Relaxed surfaces of WN20In18 (P21/m)

Miller indices refer to the conventional cell with roughly a = 30.4 Å, b = 7.1 Å, c = 5.7 Å, beta = 90.7°. A slab's termination, or an adsorbate's site, needn't be the most stable one. Unless it was free, the lattice is the bulk crystal's, which may come from another functional.

A (100) slab (36 In, 40 N and 2 W atoms), relaxed in r2SCAN with the first 48 atoms held:
78
Lattice="5.7169 0 0 0 7.1162 0 0 0 43.0605" pbc="T T F"
In 0.886 0.007 13.139
In 0.886 3.551 13.139
N 4.441 3.582 13.147
N 4.441 7.092 13.147
In 3.75 1.779 14.137
N 1.58 5.337 14.128
N 1.58 1.779 14.181
In 3.753 5.337 14.171
In 0.89 1.779 16.214
N 4.435 1.779 16.196
In 0.891 5.337 16.195
N 4.438 5.337 16.217
In 3.749 0.004 17.223
N 1.578 3.564 17.223
In 3.749 3.554 17.223
N 1.578 7.11 17.223
N 4.437 0.001 19.274
In 0.892 3.561 19.274
N 4.437 3.557 19.274
In 0.892 7.114 19.274
N 1.577 1.779 20.288
In 3.745 1.779 20.286
N 1.577 5.337 20.293
In 3.745 5.337 20.284
In 0.893 1.779 22.348
N 4.445 1.779 22.337
N 4.445 5.337 22.336
In 0.893 5.337 22.351
N 1.565 0.001 23.335
In 3.773 0 23.332
N 1.565 3.557 23.335
In 3.773 3.559 23.332
In 1.545 0 25.497
N 3.753 -0.001 25.494
In 1.545 3.558 25.497
N 3.753 3.559 25.494
N 0.873 1.779 26.493
In 4.425 1.779 26.479
N 0.873 5.337 26.492
In 4.424 5.337 26.482
In 1.573 1.779 28.545
N 3.74 1.779 28.536
In 1.573 5.337 28.543
N 3.741 5.337 28.541
In 4.426 0.003 29.555
N 0.881 3.559 29.555
In 4.426 3.556 29.555
N 0.881 7.115 29.555
N 3.876 3.824 7.527
N 3.876 6.851 7.527
N 0.749 5.337 7.627
In 1.871 3.618 7.704
In 1.871 7.056 7.704
W 4.615 5.337 8.166
N 1.264 1.779 8.422
N 4.324 5.337 10.075
W 0.926 1.779 10.29
N 4.83 1.779 10.591
N 1.653 0.265 11.094
N 1.653 3.293 11.094
In 3.808 3.59 11.081
In 3.808 7.084 11.081
In 1.553 0 31.623
N 3.729 0.001 31.609
In 1.553 3.558 31.623
N 3.729 3.557 31.609
N 0.886 1.779 32.634
In 4.443 1.779 32.581
N 0.886 5.337 32.634
In 4.444 5.337 32.579
N 3.715 1.779 34.679
N 3.716 5.337 34.677
In 1.556 1.779 34.763
In 1.556 5.337 34.763
In 4.597 0 35.429
In 4.597 3.558 35.429
N 0.905 0 35.686
N 0.905 3.558 35.686

A (100) slab (36 In, 40 N and 2 W atoms), relaxed in r2SCAN:
78
Lattice="5.7169 0 0 0 7.1162 0 0 0 42.9118" pbc="T T F"
N 4.166 3.559 7.354
N 4.166 7.115 7.354
In 2.142 0 7.617
In 2.142 3.558 7.617
In 4.818 1.779 8.276
In 4.818 5.337 8.28
N 1.26 1.779 8.368
N 1.26 5.337 8.367
N 4.146 1.779 10.403
N 4.147 5.337 10.409
In 1.987 1.779 10.467
In 1.987 5.337 10.465
In 4.814 0.003 11.415
N 1.274 3.559 11.438
In 4.814 3.556 11.415
N 1.274 7.115 11.438
N 4.138 0.006 13.481
In 1.97 3.562 13.494
N 4.138 3.552 13.481
In 1.97 7.112 13.494
N 1.275 1.779 14.491
In 4.822 1.779 14.507
N 1.278 5.337 14.512
In 4.822 5.337 14.487
In 1.963 1.779 16.538
N 4.134 5.337 16.524
N 4.135 1.779 16.577
In 1.965 5.337 16.571
N 1.273 0.024 17.559
N 1.273 3.534 17.559
In 4.828 3.565 17.566
In 4.828 7.109 17.566
In 1.916 3.563 19.625
N 4.058 3.832 19.577
N 4.058 6.842 19.577
In 1.916 7.111 19.625
N 0.865 5.337 20.21
W 4.736 5.337 20.432
N 1.528 1.779 20.68
N 4.189 5.337 22.232
W 0.981 1.779 22.48
N 4.852 1.779 22.702
In 3.801 0.005 23.287
N 1.659 0.274 23.335
N 1.659 3.284 23.335
In 3.801 3.553 23.287
In 0.889 0.007 25.346
In 0.889 3.551 25.346
N 4.444 3.582 25.353
N 4.444 7.093 25.353
In 3.752 1.779 26.34
N 1.582 5.337 26.334
N 1.582 1.779 26.388
In 3.754 5.337 26.374
In 0.895 1.779 28.425
N 4.439 1.779 28.4
In 0.895 5.337 28.405
N 4.442 5.337 28.421
In 3.747 0.004 29.418
N 1.579 3.564 29.431
In 3.747 3.554 29.418
N 1.579 7.11 29.431
N 4.443 0.001 31.474
In 0.903 3.561 31.497
N 4.443 3.557 31.474
In 0.903 7.114 31.497
In 3.73 1.779 32.447
In 3.73 5.337 32.445
N 1.57 1.779 32.503
N 1.57 5.337 32.509
N 4.457 1.779 34.545
N 4.457 5.337 34.544
In 0.899 1.779 34.632
In 0.899 5.337 34.635
In 3.575 0 35.295
In 3.575 3.558 35.295
N 1.551 0.001 35.557
N 1.551 3.557 35.557

A (210) slab (72 In, 80 N and 4 W atoms), relaxed in r2SCAN with the first 59 atoms held:
156
Lattice="5.7169 0 0 0.3991 33.5035 0 0 0 28.1947" pbc="T T F"
W 5.137 30.652 11.604
In 1.289 21.908 11.777
N 4.834 21.924 11.769
N 1.276 0.516 12.016
In 4.83 0.495 11.991
In 1.286 25.445 12.075
N 4.84 25.451 12.106
N 1.279 4.04 12.301
In 4.826 4.021 12.31
N 4.588 29.023 12.369
N 1.28 7.564 12.614
In 4.825 7.563 12.61
N 4.458 32.066 12.604
N 1.272 11.093 12.922
In 4.824 11.102 12.918
In 2.316 32.137 12.868
N 4.137 2.149 13.188
In 1.964 2.188 13.17
N 1.964 14.706 13.192
In 4.172 14.709 13.19
In 1.968 5.709 13.488
N 4.139 5.704 13.478
N 1.976 18.22 13.508
In 4.144 18.222 13.507
In 1.972 9.236 13.793
N 4.14 9.237 13.792
In 4.148 21.749 13.812
N 1.977 21.754 13.822
In 1.944 12.749 14.11
N 4.152 12.751 14.108
N 1.979 25.309 14.112
In 4.152 25.27 14.13
In 1.292 16.356 14.383
N 4.844 16.365 14.378
In 4.199 28.824 14.432
In 1.291 19.895 14.69
N 4.836 19.893 14.686
N 2.057 28.895 14.696
N 1.927 31.938 14.931
In 1.29 23.437 14.99
N 4.837 23.417 14.999
N 1.276 2.007 15.194
In 4.83 2.012 15.225
N 4.84 26.942 15.284
In 1.286 26.963 15.309
N 1.282 5.533 15.531
In 4.827 5.55 15.523
W 1.378 30.309 15.696
N 1.28 9.075 15.833
In 4.825 9.076 15.836
N 5.249 30.109 15.79
In 1.917 0.148 16.097
N 1.272 12.603 16.144
In 4.824 12.616 16.137
N 4.059 0.306 16.321
In 1.967 3.669 16.405
N 4.137 3.709 16.387
N 1.964 16.217 16.412
In 4.172 16.22 16.412
N 1.963 18.733 7.347
In 3.996 18.626 7.634
N 1.944 22.294 7.671
In 3.974 22.234 7.935
N 1.997 25.865 8.096
N 4.834 16.828 8.252
In 4.051 25.845 8.292
In 1.157 17.119 8.38
In 1.291 20.443 8.45
N 4.843 20.399 8.523
N 1.732 32.517 8.634
N 1.961 28.849 8.653
In 1.292 23.936 8.814
N 4.844 23.944 8.828
In 5.438 32.476 9.026
N 1.306 2.511 9.101
W 1.348 27.299 9.225
In 4.993 2.505 9.307
N 5.168 27.222 9.337
N 1.297 6.051 9.395
In 2.334 30.683 9.51
In 4.988 6.027 9.632
N 1.288 9.574 9.682
In 1.951 0.646 9.864
N 4.11 0.69 9.902
In 4.974 9.561 9.915
N 1.937 13.19 9.947
N 4.459 30.801 9.868
In 1.944 4.2 10.178
N 4.105 4.201 10.238
In 4.017 13.236 10.151
N 1.982 16.691 10.308
In 4.139 16.696 10.266
In 1.94 7.733 10.486
N 4.1 7.728 10.535
N 1.961 20.235 10.573
In 4.129 20.232 10.627
In 1.876 11.24 10.807
N 4.124 11.226 10.864
N 1.967 23.746 10.903
N 2.072 27.055 10.938
In 4.129 23.79 10.953
In 1.309 14.804 11.13
N 4.871 14.867 11.154
In 4.166 27.339 11.231
In 1.291 18.396 11.477
N 4.834 18.377 11.468
N 1.246 30.891 11.463
In 1.993 7.218 16.653
N 4.153 7.22 16.702
N 1.976 19.739 16.726
In 4.144 19.724 16.719
In 1.999 10.75 16.963
N 4.155 10.753 17.004
N 1.995 23.257 17.026
In 4.153 23.296 17.069
In 1.96 14.262 17.294
N 4.162 14.266 17.326
N 2.002 26.757 17.402
In 4.164 26.798 17.442
N 2.043 30.157 17.436
In 1.284 17.88 17.59
N 4.837 17.878 17.609
In 4.179 30.275 17.759
In 1.286 21.435 17.919
N 4.843 21.418 17.885
N 0.929 0.227 17.988
In 1.131 24.929 17.999
W 4.745 0.132 18.058
N 4.811 24.927 18.218
In 1.078 28.474 18.278
N 1.247 3.505 18.509
In 4.799 3.514 18.483
N 4.78 28.444 18.646
N 1.257 7.04 18.747
N 4.552 32.091 18.66
In 4.814 7.027 18.82
In 2.032 1.599 19.047
N 1.255 10.577 19.048
In 4.812 10.575 19.125
N 4.086 1.579 19.166
In 2.131 5.219 19.38
N 1.238 14.103 19.37
In 4.796 14.132 19.434
N 4.163 5.168 19.61
In 2.138 8.747 19.65
In 4.244 17.744 19.727
N 1.971 17.786 19.66
In 4.017 21.036 19.823
N 4.164 8.718 19.898
N 1.979 21.337 19.941
In 2.137 12.269 19.972
N 4.162 12.265 20.208
In 2.091 15.773 20.332
N 4.17 15.798 20.551
In 1.16 19.533 20.576
N 4.84 19.437 20.869

A (310) slab (72 In, 80 N and 4 W atoms), relaxed in r2SCAN with the first 57 atoms held:
156
Lattice="5.7169 0 0 0.3991 37.0903 0 0 0 26.9211" pbc="T T F"
N 1.976 22.939 11.263
In 4.144 22.947 11.258
In 1.286 31.858 11.504
N 4.84 31.869 11.534
N 1.964 19.427 11.559
In 4.172 19.431 11.558
In 1.289 28.323 11.825
N 4.834 28.338 11.815
N 1.272 15.821 11.922
In 4.824 15.833 11.914
In 1.291 24.795 12.13
N 4.836 24.797 12.132
N 1.28 12.293 12.229
In 4.825 12.295 12.232
In 1.292 21.257 12.447
N 4.844 21.269 12.439
N 1.282 8.753 12.547
In 4.827 8.768 12.536
N 1.276 5.222 12.827
In 1.944 17.66 12.803
N 4.152 17.663 12.802
In 4.83 5.232 12.858
In 1.972 14.143 13.103
N 4.14 14.151 13.098
N 1.528 1.658 13.189
In 4.199 35.595 13.238
In 1.968 10.614 13.407
N 4.139 10.62 13.416
N 1.979 32.077 13.534
N 2.057 35.711 13.486
In 4.152 32.042 13.559
In 1.967 7.069 13.732
N 4.137 7.105 13.707
N 1.977 28.526 13.865
In 4.148 28.519 13.857
In 1.917 3.548 14.04
W 0.979 0.186 14.225
N 4.059 3.742 14.232
N 1.976 24.991 14.17
In 4.144 24.993 14.169
N 4.85 0.005 14.353
In 1.286 33.914 14.425
N 4.84 33.889 14.405
N 1.964 21.476 14.47
In 4.172 21.478 14.467
In 1.29 30.387 14.724
N 4.837 30.369 14.736
N 1.272 17.87 14.831
In 4.824 17.879 14.825
In 1.291 26.846 15.043
N 4.836 26.844 15.04
N 1.28 14.342 15.141
In 4.825 14.34 15.137
N 4.844 23.316 15.349
N 1.279 10.818 15.444
In 1.292 23.307 15.355
In 4.826 10.8 15.457
N 1.817 34.552 7.375
N 1.953 31.538 7.491
N 1.922 27.969 7.728
In 4.004 31.557 7.707
In 3.95 27.967 7.989
N 1.948 24.437 8.052
In 3.974 24.459 8.29
W 1.305 33.145 8.339
N 1.958 20.895 8.359
In 2.411 36.206 8.386
N 5.142 33.061 8.514
N 4.437 36.515 8.453
In 3.985 20.932 8.573
In 1.265 29.777 8.563
N 4.821 29.798 8.571
N 1.934 17.359 8.651
In 4.009 17.436 8.829
In 1.288 26.278 8.837
N 4.846 26.286 8.911
N 1.288 13.757 8.991
In 1.315 22.745 9.144
In 4.974 13.778 9.228
N 4.871 22.757 9.186
N 1.289 10.242 9.334
In 1.327 19.199 9.459
N 4.885 19.234 9.491
N 1.284 6.718 9.624
In 4.978 10.247 9.553
In 1.872 15.589 9.821
N 0.88 0.012 9.871
In 4.978 6.7 9.883
N 4.125 15.584 9.875
N 1.24 3.199 10.025
In 1.937 12.088 10.109
N 2.071 33.259 10.051
W 5.134 36.871 10.055
N 4.097 12.081 10.159
In 4.942 3.135 10.294
In 1.935 8.554 10.419
In 4.18 33.583 10.369
N 4.096 8.548 10.466
N 1.962 29.988 10.645
In 1.924 5.036 10.728
In 4.126 30.031 10.692
N 3.99 1.36 10.765
N 4.082 5.014 10.816
N 1.96 26.473 10.951
In 4.12 26.48 11.005
In 1.885 1.493 11.072
N 4.65 35.429 11.198
In 1.963 19.701 15.674
N 4.165 19.712 15.704
In 4.82 7.242 15.764
N 1.263 7.28 15.803
N 0.926 3.956 15.897
N 1.648 0.34 15.966
W 4.746 3.877 15.978
In 1.997 16.186 15.964
N 4.154 16.193 16.002
In 3.781 0.518 16.259
In 1.985 12.655 16.288
N 4.154 12.652 16.332
N 2.004 34.082 16.516
In 4.164 34.133 16.544
N 4.132 9.085 16.626
In 2.019 5.51 16.694
In 1.966 9.116 16.652
N 4.151 2.461 16.84
N 4.082 5.5 16.813
N 2.01 30.569 16.793
In 4.17 30.581 16.856
N 2.016 27.044 17.115
In 1.077 35.928 17.086
In 4.176 27.049 17.165
N 1.994 23.544 17.395
In 1.121 32.401 17.42
In 4.245 23.543 17.451
N 4.779 35.958 17.455
N 4.808 32.429 17.625
N 1.245 19.889 17.749
In 1.127 28.876 17.709
In 4.805 19.93 17.804
N 4.818 28.894 17.948
N 1.258 16.363 18.049
In 1.142 25.347 18.045
In 4.816 16.38 18.122
N 4.828 25.377 18.278
N 1.265 12.822 18.389
In 2.117 21.681 18.425
In 4.819 12.86 18.457
In 4.96 9.539 18.556
N 4.19 21.768 18.612
N 1.282 9.253 18.673
In 2.143 18.186 18.663
N 4.167 18.233 18.894
In 2.134 14.658 18.97
N 4.162 14.702 19.224
In 2.112 11.056 19.285
N 4.146 11.154 19.568

A (110) slab (72 In, 80 N and 4 W atoms), relaxed in r2SCAN with the first 66 atoms held:
156
Lattice="5.7169 0 0 0.3991 31.1539 0 0 0 28.7915" pbc="T T F"
N 1.28 9.759 11.585
In 4.825 9.76 11.588
In 1.292 17.183 11.672
N 4.844 17.193 11.669
W 4.738 0.591 11.91
N 0.867 0.806 11.859
In 1.968 7.762 12.05
N 4.139 7.764 12.061
N 1.977 22.58 12.239
In 4.148 22.577 12.229
N 4.588 29.993 12.321
N 1.272 13.147 12.619
In 4.824 13.161 12.615
In 1.291 20.582 12.704
N 4.836 20.581 12.7
N 1.276 3.8 13.008
In 4.83 3.785 12.98
In 1.972 11.149 13.087
N 4.14 11.158 13.085
N 4.059 1.767 13.18
N 1.979 25.998 13.258
In 4.152 25.956 13.268
In 1.917 1.782 13.453
N 1.964 16.628 13.628
In 4.172 16.631 13.629
In 1.29 23.986 13.73
N 4.837 23.964 13.735
N 1.279 7.19 14.016
In 4.826 7.168 14.021
In 1.944 14.523 14.123
N 4.152 14.526 14.123
In 4.199 29.372 14.298
In 1.964 5.198 14.484
N 4.137 5.156 14.493
N 2.057 29.387 14.571
N 1.976 19.996 14.666
In 4.144 20.005 14.664
N 4.84 27.354 14.743
In 1.286 27.369 14.771
In 4.825 10.572 15.047
N 1.28 10.573 15.051
In 1.292 17.993 15.136
N 4.844 18.007 15.133
N 1.528 1.161 15.431
In 1.968 8.577 15.523
N 4.139 8.574 15.512
N 1.977 23.39 15.691
In 4.148 23.392 15.701
W 1.378 30.563 15.842
N 5.249 30.348 15.892
N 1.272 13.961 16.082
In 4.824 13.971 16.08
In 1.291 21.393 16.163
N 4.836 21.395 16.167
N 1.276 4.602 16.426
In 4.83 4.601 16.458
In 1.972 11.964 16.551
N 4.14 11.966 16.55
N 1.979 26.759 16.734
In 4.149 26.802 16.724
In 1.917 2.597 16.925
N 1.964 17.441 17.094
In 4.172 17.444 17.092
N 4.059 2.705 17.177
In 1.289 24.779 17.199
N 4.834 24.797 17.194
N 1.996 27.786 7.466
In 4.058 27.601 7.642
N 1.966 18.358 7.691
N 4.793 25.642 7.765
In 3.998 18.204 7.965
In 1.112 25.916 8.047
N 1.28 8.943 8.098
N 4.834 16.31 8.189
In 4.96 8.792 8.342
In 1.158 16.565 8.365
N 4.131 6.908 8.582
N 1.957 21.766 8.742
N 1.943 30.612 8.657
In 2.09 7.148 8.762
W 1.343 28.969 8.881
In 3.993 21.688 8.987
N 5.173 28.809 8.951
N 1.29 12.358 9.117
In 1.299 19.8 9.129
N 4.849 19.758 9.195
N 1.329 3.043 9.407
In 4.97 12.278 9.361
In 1.945 10.388 9.528
N 4.113 10.349 9.572
In 5.024 2.936 9.766
N 1.975 25.098 9.802
In 4.134 25.137 9.773
In 1.93 1.059 9.889
In 4.169 15.792 10.142
N 4.067 1.103 10.242
N 1.971 15.792 10.171
In 1.291 23.103 10.228
N 4.846 23.158 10.254
In 4.831 6.359 10.525
N 2.061 28.336 10.494
N 1.275 6.337 10.57
In 1.927 13.68 10.617
N 4.125 13.702 10.655
In 4.164 28.576 10.837
In 1.968 4.324 10.981
N 4.124 4.406 11.017
N 1.96 19.189 11.178
In 4.128 19.177 11.221
In 1.26 26.538 11.316
N 4.817 26.538 11.308
N 1.279 8.002 17.494
In 4.821 7.998 17.468
N 2.059 30.08 17.497
In 1.95 15.346 17.573
N 4.163 15.337 17.609
In 4.192 30.194 17.777
In 1.968 6.004 17.918
N 4.139 6.016 17.966
N 2.001 20.8 18.124
In 4.156 20.853 18.161
In 1.294 28.222 18.253
N 4.852 28.199 18.259
N 1.256 11.388 18.518
In 4.813 11.427 18.557
In 1.313 18.813 18.647
N 4.874 18.852 18.573
W 4.752 2.185 18.845
N 0.931 2.312 18.795
In 1.97 9.419 19.012
N 4.131 9.415 18.975
N 4.187 0.538 19.134
N 2.007 24.177 19.21
In 4.174 24.15 19.25
In 1.151 22.252 19.414
N 1.232 14.759 19.584
N 4.829 22.18 19.647
In 4.784 14.769 19.659
In 2.116 12.838 19.8
N 1.26 5.417 19.978
In 4.808 5.385 19.973
N 4.149 12.775 20.034
In 4.03 27.368 20.039
In 2.033 3.449 20.109
N 4.088 3.363 20.233
N 1.991 27.63 20.177
In 4.119 18.152 20.412
In 1.151 25.75 20.415
N 1.971 18.33 20.594
N 4.84 25.573 20.704
In 4.956 8.587 20.764
In 2.013 16.249 20.876
N 1.276 8.858 20.958
N 4.149 16.173 21.107
In 2.108 6.972 21.194
N 4.145 6.785 21.438
